Relaxed structures: R-3m Sr3V2O8(0001) on Fd-3m Ge(100)

3 cells of Sr3V2O8(0001) on 5 of Ge(100), with [1-210] along [001]; the film is strained by +1.4% and −2.4% in the plane and +0.6% along its normal. The learned potential PET-MAD placed the film on the substrate, for up to three pairs of terminations. DFT then relaxed up to 6 Å on each side of the interface, with the rest of the substrate held and the rest of the film rigid, and the same atoms of each slab alone.

The interface (80 Ge, 10 H, 72 O, 27 Sr and 18 V atoms), relaxed in r2SCAN+rVV10:
207
Lattice="4.0008 4.0008 0 -12.0024 8.0016 0 0 0 56" pbc="T T F"
H -2.807 2.016 6.561
H -1.188 2.007 6.566
H 1.194 2.016 6.561
H -6.807 6.016 6.561
H -5.189 6.008 6.566
H -2.807 6.016 6.561
H -1.188 6.008 6.566
H -9.19 10.009 6.566
H -6.807 10.017 6.561
H -5.189 10.009 6.566
Ge 0.005 2.009 7.505
Ge -7.996 6.01 7.505
Ge -3.996 6.01 7.505
Ge 0.005 6.01 7.505
Ge -7.996 10.011 7.505
Ge 0.003 0.008 8.883
Ge -3.997 4.009 8.883
Ge 0.003 4.009 8.883
Ge -7.998 8.01 8.883
Ge -3.997 8.01 8.883
Ge -5.998 4.005 10.292
Ge -1.997 4.005 10.292
Ge 2.004 4.005 10.292
Ge -9.999 8.006 10.292
Ge -5.998 8.006 10.292
Ge -1.999 2.005 11.713
Ge 2.001 2.005 11.713
Ge -6 6.005 11.713
Ge -1.999 6.005 11.713
Ge -6 10.006 11.713
Ge 0 2 13.13
Ge -8.002 6.001 13.13
Ge -4.001 6.001 13.13
Ge 0 6.001 13.13
Ge -8.002 10.002 13.13
Ge 0 0 14.544
Ge -4.001 4.001 14.544
Ge 0 4.001 14.544
Ge -8.002 8.002 14.544
Ge -4.001 8.002 14.544
Ge -6.001 4.001 15.958
Ge -2 4.001 15.958
Ge 2 4.001 15.958
Ge -10.002 8.002 15.958
Ge -6.001 8.002 15.958
Ge -2 2 17.373
Ge 2 2 17.373
Ge -6.001 6.001 17.373
Ge -2 6.001 17.373
Ge -6.001 10.002 17.373
Ge 0 2 18.788
Ge -8.002 6.001 18.788
Ge -4.001 6.001 18.788
Ge 0 6.001 18.788
Ge -8.002 10.002 18.788
Ge 0 0 20.202
Ge -4.001 4.001 20.202
Ge 0 4.001 20.202
Ge -8.002 8.002 20.202
Ge -4.001 8.002 20.202
Ge -6.001 4.001 21.616
Ge -2 4.001 21.616
Ge 2 4.001 21.616
Ge -10.002 8.002 21.616
Ge -6.001 8.002 21.616
Ge -2 2 23.031
Ge 2 2 23.031
Ge -6.001 6.001 23.031
Ge -2 6.001 23.031
Ge -6.001 10.002 23.031
Ge -4.007 5.973 24.412
Ge -0.004 6.048 24.411
Ge -7.981 9.987 24.418
Ge -0.002 1.967 24.489
Ge -8.02 6.011 24.505
Ge 0.024 4.07 25.796
Ge -4.039 7.923 25.838
Ge -4.047 4.014 25.873
Ge -8.029 8.067 25.927
Ge -7.987 11.911 25.902
Ge -2.015 3.973 27.218
Ge 1.994 4.06 27.27
Ge -2.091 7.895 27.313
Ge -5.987 8.024 27.329
Ge -10.015 7.992 27.405
Ge -1.203 5.903 28.426
Ge -1.471 2.023 28.6
Ge 1.021 2.164 28.592
Ge -6.81 5.92 28.583
Ge -5.427 9.963 28.746
O -6.228 5.647 30.44
O 1.252 2.373 30.501
Sr -4.499 7.623 30.776
Sr -9.348 8.338 30.833
Sr -3.304 2.258 30.973
O -1.924 6.99 31.222
O -0.828 4.201 31.407
O -6.937 8.173 31.425
O -7.474 10.938 31.443
O -3.8 4.727 31.473
V -5.468 4.562 31.654
V 0.014 2.792 31.796
O -8.891 5.975 31.895
O -1.122 1.563 31.966
V -6.555 9.693 32.119
O -4.542 7.293 33.203
O -9.648 8.691 33.249
O 0.688 3.081 33.328
O -5.909 4.764 33.279
Sr -2.167 5.446 33.284
O 0.323 6.323 33.3
Sr 3.175 3.667 33.474
Sr -7.361 6.828 33.582
O -6.976 9.586 33.763
V -3.195 2.198 34.908
V -4.386 7.513 34.878
V -9.77 8.791 34.935
O -1.814 1.255 35.27
O -3.081 6.564 35.428
O -4.112 9.121 35.391
O -2.898 3.802 35.452
O -11.296 8.235 35.477
O -9.495 10.378 35.542
O -0.579 5.522 35.641
O -5.844 6.96 35.596
O -8.574 7.778 35.592
Sr -0.004 3.049 36.067
Sr -5.338 4.383 36.067
Sr -6.672 9.717 36.067
Sr 3.108 3.917 37.505
Sr -2.226 5.251 37.505
Sr -7.561 6.584 37.505
O 1.12 1.941 38.083
O -1.568 2.592 38.109
O -4.214 3.274 38.083
O 0.453 4.589 38.109
O -4.882 5.923 38.109
O -10.216 7.257 38.109
O -2.902 7.927 38.109
O -5.548 8.609 38.083
O -8.236 9.26 38.109
V -3.112 2.142 38.699
V -4.445 7.476 38.699
V -9.78 8.81 38.699
O 3.132 3.908 39.92
O -2.203 5.242 39.92
O -7.537 6.576 39.92
Sr 0 3.039 40.161
Sr -5.335 4.372 40.161
Sr -6.668 9.707 40.161
O -3.146 2.168 40.401
O -4.48 7.503 40.401
O -9.814 8.836 40.401
V 3.104 3.936 41.622
V -2.23 5.269 41.622
V -7.565 6.603 41.622
O -0.459 1.488 42.212
O 1.563 3.486 42.217
O -1.13 4.134 42.237
O -3.772 4.82 42.217
O -6.465 5.468 42.237
O -9.106 6.153 42.217
O -1.792 6.822 42.212
O -7.127 8.156 42.212
O -7.798 10.802 42.237
Sr -3.116 2.16 42.817
Sr -4.449 7.495 42.817
Sr -9.784 8.828 42.817
Sr -0.004 3.028 44.255
Sr -5.338 4.362 44.255
Sr -6.672 9.696 44.255
O -0.738 5.731 44.728
O -6.073 7.064 44.728
O -11.407 8.398 44.728
O 1.879 4.964 44.84
O -3.455 6.297 44.84
O -8.79 7.631 44.84
O -2.576 3.651 44.905
O -3.91 8.986 44.905
O -9.244 10.319 44.905
V 3.098 3.923 45.393
V -2.237 5.256 45.393
V -7.571 6.59 45.393
O 0.324 2.957 46.675
O -5.011 4.291 46.675
O -6.344 9.625 46.675
Sr 0.642 6.103 46.931
Sr -4.693 7.436 46.931
Sr -10.027 8.77 46.931
O 3.298 4.076 47.072
O -2.036 5.409 47.072
O -7.371 6.743 47.072
V -0.048 3.003 48.344
V -5.383 4.337 48.344
V -6.716 9.671 48.344
O -1.719 2.901 48.689
O -3.052 8.235 48.689
O -8.387 9.569 48.689
O 0.572 4.457 48.986
O -4.763 5.791 48.986
O -10.097 7.125 48.986
O 0.744 1.714 49.107
O -0.589 7.049 49.107
O -5.924 8.383 49.107
Sr 3.026 3.908 49.357
Sr -2.308 5.241 49.357
Sr -7.642 6.575 49.357

The strained slab of R-3m Sr3V2O8(0001) alone (72 O, 27 Sr and 18 V atoms), relaxed in r2SCAN+rVV10:
117
Lattice="4.0008 4.0008 0 -12.0024 8.0016 0 0 0 32" pbc="T T F"
Sr -3.032 2.156 6.815
Sr -4.366 7.49 6.815
Sr -9.7 8.824 6.815
O -0.747 4.353 7.034
O -6.082 5.687 7.034
O -7.415 11.021 7.034
O -0.576 1.611 7.156
O -1.909 6.945 7.156
O -7.244 8.279 7.156
O 1.714 3.165 7.468
O -3.62 4.499 7.468
O -4.954 9.833 7.468
V 0.041 3.065 7.807
V -5.294 4.399 7.807
V -6.627 9.733 7.807
O 0.694 5.989 9.09
O -4.641 7.322 9.09
O -9.975 8.656 9.09
Sr 3.354 3.97 9.239
Sr -1.98 5.303 9.239
Sr -7.315 6.637 9.239
O -0.343 3.105 9.476
O -5.678 4.438 9.476
O -7.011 9.773 9.476
V -3.103 2.144 10.771
V -4.437 7.478 10.771
V -9.771 8.812 10.771
O -2.781 3.753 11.255
O 2.127 5.114 11.32
O -3.208 6.448 11.32
O -8.542 7.781 11.32
O -4.114 9.088 11.255
O -9.449 10.421 11.255
O -0.597 5.656 11.433
O -5.932 6.989 11.433
O -11.266 8.323 11.433
Sr -0.007 3.036 11.906
Sr -5.341 4.369 11.906
Sr -6.675 9.704 11.906
Sr 3.105 3.903 13.344
Sr -2.229 5.237 13.344
Sr -7.564 6.571 13.344
O 1.118 1.927 13.922
O -1.571 2.579 13.948
O -4.217 3.261 13.922
O 0.45 4.576 13.948
O -4.884 5.909 13.948
O -10.219 7.243 13.948
O -2.905 7.913 13.948
O -5.55 8.595 13.922
O -8.239 9.247 13.948
V -3.115 2.128 14.538
V -4.448 7.463 14.538
V -9.783 8.796 14.538
O 3.129 3.895 15.759
O -2.206 5.228 15.759
O -7.54 6.562 15.759
Sr -0.003 3.025 16
Sr -5.338 4.359 16
Sr -6.671 9.693 16
O -3.149 2.155 16.241
O -4.482 7.489 16.241
O -9.817 8.823 16.241
V 3.101 3.922 17.462
V -2.233 5.256 17.462
V -7.567 6.589 17.462
O -0.461 1.474 18.051
O 1.56 3.473 18.056
O -1.133 4.121 18.076
O -3.774 4.806 18.056
O -6.467 5.454 18.076
O -9.109 6.14 18.056
O -1.795 6.809 18.051
O -7.129 8.142 18.051
O -7.801 10.789 18.076
Sr -3.118 2.147 18.656
Sr -4.452 7.481 18.656
Sr -9.786 8.815 18.656
Sr -0.007 3.014 20.094
Sr -5.341 4.348 20.094
Sr -6.675 9.682 20.094
O -0.741 5.717 20.567
O -6.076 7.051 20.567
O -11.41 8.384 20.567
O -2.579 3.638 20.744
O 1.876 4.95 20.68
O -3.458 6.284 20.68
O -8.792 7.617 20.68
O -3.912 8.972 20.744
O -9.247 10.306 20.744
V 3.095 3.909 21.232
V -2.239 5.243 21.232
V -7.574 6.576 21.232
O 0.321 2.944 22.515
O -5.013 4.277 22.515
O -6.347 9.612 22.515
Sr 0.639 6.089 22.77
Sr -4.695 7.423 22.77
Sr -10.03 8.756 22.77
O 3.296 4.062 22.911
O -2.039 5.396 22.911
O -7.373 6.729 22.911
V -0.051 2.99 24.183
V -5.386 4.323 24.183
V -6.719 9.658 24.183
O -1.721 2.887 24.529
O -3.055 8.222 24.529
O -8.389 9.555 24.529
O 0.569 4.444 24.825
O -4.765 5.777 24.825
O -10.1 7.111 24.825
O 0.741 1.701 24.946
O -0.592 7.035 24.946
O -5.927 8.369 24.946
Sr 3.024 3.894 25.196
Sr -2.311 5.227 25.196
Sr -7.645 6.561 25.196
